Relaxed crystal structures

AmTe (Fm-3m), relaxed in r2SCAN:
{"group": "Fm-3m", "cell": {"a": 6.477}, "sites": [["Am", "4a", 0, 0, 0], ["Te", "4b", 0.5, 0.5, 0.5]]}

MoTe (P63/m), no spin, relaxed in r2SCAN:
{"group": "P6_3/m", "cell": {"a": 16.3, "c": 4.566}, "sites": [["Mo", "6h", 0.3591, 0.7705, 0.25], ["Mo", "6h", 0.6923, 0.4372, 0.25], ["Te", "6h", 0.5539, 0.8324, 0.25], ["Te", "6h", 0.8872, 0.4993, 0.25]]}

MoTe (P6/m), no spin, relaxed in r2SCAN:
{"group": "P6/m", "cell": {"a": 15.644, "c": 4.563}, "sites": [["Mo", "6j", 0.2265, 0.581, 0], ["Mo", "6k", 0.2468, 0.686, 0.5], ["Te", "6j", 0.1521, 0.711, 0], ["Te", "6k", 0.1068, 0.4838, 0.5]]}

MoTe (P63/m), relaxed in r2SCAN:
{"group": "P6_3/m", "cell": {"a": 16.298, "c": 4.566}, "sites": [["Mo", "6h", 0.359, 0.7705, 0.25], ["Mo", "6h", 0.6923, 0.4372, 0.25], ["Te", "6h", 0.5539, 0.8325, 0.25], ["Te", "6h", 0.8872, 0.4994, 0.25]]}

MoTe (P63/m), relaxed in LDA:
{"group": "P6_3/m", "cell": {"a": 15.054, "c": 4.505}, "sites": [["Mo", "6h", 0.3627, 0.779, 0.25], ["Mo", "6h", 0.6954, 0.4465, 0.25], ["Te", "6h", 0.5696, 0.8423, 0.25], ["Te", "6h", 0.9024, 0.509, 0.25]]}
